Relaxed surfaces of SrZrO3 (R-3)

Miller indices refer to the conventional cell with roughly a = 5.7 Å, c = 16.1 Å. A slab's termination, or an adsorbate's site, needn't be the most stable one. Unless it was free, the lattice is the bulk crystal's, which may come from another functional.

A (0001) slab (18 O, 6 Sr and 6 Zr atoms), relaxed in r2SCAN:
30
Lattice="5.6891 0 0 -2.8445 4.9269 0 0 0 30.4043" pbc="T T F"
Sr 0 0 7.925
O 2.202 0.035 8.673
O 4.558 1.889 8.673
O 1.774 3.003 8.673
Zr 0 3.285 9.685
Zr 2.845 1.642 9.953
O 1.072 1.971 11.016
O -1.674 3.013 11.016
O 0.602 4.87 11.016
Sr 0 0 12.014
Sr 0 3.285 13.044
O 1.65 0.266 14.018
O 4.634 1.296 14.018
O 2.25 3.365 14.018
Zr 2.845 1.642 14.976
Zr 0 0 15.428
O 3.899 0.346 16.386
O 1.195 1.377 16.386
O 3.439 3.204 16.386
Sr 0 3.285 17.361
Sr 2.845 1.642 18.39
O -0.602 1.699 19.389
O 1.674 3.556 19.389
O -1.072 4.598 19.389
Zr 0 0 20.452
Zr 0 3.285 20.72
O 0.643 1.608 21.732
O -1.774 3.566 21.732
O 1.131 4.68 21.732
Sr 2.845 1.642 22.48

A (10-17) slab (30 O, 10 Sr and 10 Zr atoms), relaxed in r2SCAN:
50
Lattice="5.6891 0 0 -2.8445 12.6786 0 0 0 26.3259" pbc="T T F"
O -1.724 9.766 7.988
Sr 2.808 0.307 8.178
O 0.965 10.88 8.307
O 0.626 0.033 8.97
O -0.388 7.203 9.129
Zr -0.117 9.192 9.106
Zr 2.776 10.765 9.24
O 3.894 1.76 9.684
Sr 2.95 7.119 10.021
O 1.737 9.132 10.128
O 1.014 2.851 10.182
Sr -0.019 5.014 10.205
O -1.227 9.972 10.558
Zr -0.04 1.049 10.74
O 3.394 4.722 10.953
O 2.237 11.764 11.119
Zr 2.801 2.681 11.161
O 1.719 0.975 11.898
O 1.169 6.308 11.869
Sr -0.003 11.455 12.058
O 4.45 1.841 12.261
O 3.878 7.293 12.326
Sr 2.814 9.586 12.436
Zr 2.838 5.495 12.998
O 2.296 3.543 13.096
O 0.548 9.136 13.23
Zr 0.006 7.184 13.328
Sr 0.03 3.093 13.89
O -1.033 5.386 14
O -1.605 10.838 14.065
Sr 2.847 1.224 14.268
O 1.126 11.704 14.428
O 1.676 6.37 14.457
O 0.607 0.915 15.207
Zr 0.044 9.997 15.165
O -0.55 7.957 15.373
Zr 2.885 11.63 15.586
O 4.072 2.707 15.768
Sr 2.863 7.665 16.121
O 1.831 9.828 16.144
O 1.108 3.547 16.198
Sr -0.105 5.56 16.305
O -1.049 10.919 16.642
Zr 0.069 1.914 17.086
Zr 2.961 3.486 17.22
O 3.233 5.476 17.197
O 2.218 12.646 17.356
O 1.879 1.799 18.019
Sr 0.036 12.371 18.148
O 4.569 2.913 18.338

A (10-14) slab (24 O, 8 Sr and 8 Zr atoms), relaxed in r2SCAN:
40
Lattice="5.6891 0 0 0 8.47 0 0 0 27.2637" pbc="T T F"
O 1.144 7.062 7.856
O 2.417 4.211 8.367
O 3.811 8.018 8.47
Sr 2.79 1.711 8.814
Zr 2.724 6.158 8.787
Sr 0.069 3.846 9.148
Zr 5.614 7.673 9.292
O 0.531 1.251 9.536
O 4.616 5.84 9.714
O 1.64 6.571 10.393
O 3.989 2.612 10.739
O 1.018 3.471 11.424
O 5.128 8.08 11.409
Zr 5.658 1.551 11.658
Sr 0 5.642 12.066
Sr 2.874 7.547 12.234
Zr 2.825 3.116 12.383
O 1.75 1.24 12.663
O 3.431 5.041 12.785
O 4.449 1.981 13.266
O 1.24 6.489 13.997
O 2.258 3.429 14.479
O 3.939 7.23 14.6
Zr 2.864 5.354 14.881
Sr 2.815 0.923 15.03
Sr 0 2.828 15.198
Zr 0.031 6.919 15.606
O 4.671 4.999 15.84
O 0.561 0.39 15.855
O 1.7 5.858 16.524
O 4.049 1.899 16.871
O 1.074 2.63 17.549
O 5.158 7.219 17.728
Zr 0.075 0.797 17.972
Sr 5.62 4.624 18.116
Sr 2.899 6.759 18.449
Zr 2.965 2.312 18.476
O 1.878 0.452 18.794
O 3.272 4.259 18.897
O 4.545 1.408 19.407

A (01-12) slab (18 O, 6 Sr and 6 Zr atoms), relaxed in r2SCAN:
30
Lattice="5.6891 0 0 0 6.275 0 0 0 26.6157" pbc="T T F"
O 0.581 3.965 7.75
Sr 2.744 5.029 8.036
O 1.682 1.007 8.182
Zr 0.098 2.216 8.488
O 4.437 0.583 8.841
O 3.971 3.189 9.263
Zr 2.877 1.558 9.871
Sr 5.63 5.095 10.044
O 1.017 2.564 10.233
O 2.294 5.784 10.487
O 3.467 1.475 11.846
O 4.64 4.773 12.293
Sr 5.665 2.432 12.399
Zr 2.843 5.754 12.47
O 1.649 4.242 13.198
O 1.196 0.571 13.417
Zr 0.002 5.334 14.146
Sr 2.868 2.381 14.217
O 3.894 0.041 14.323
O 5.066 3.338 14.769
O 0.551 5.304 16.129
O 1.828 2.25 16.383
Sr 2.904 5.993 16.572
Zr 5.657 3.255 16.745
O 4.563 1.624 17.353
O 4.097 4.23 17.775
Zr 2.746 2.597 18.128
O 1.162 3.806 18.434
Sr 0.101 6.059 18.579
O 2.264 0.848 18.866
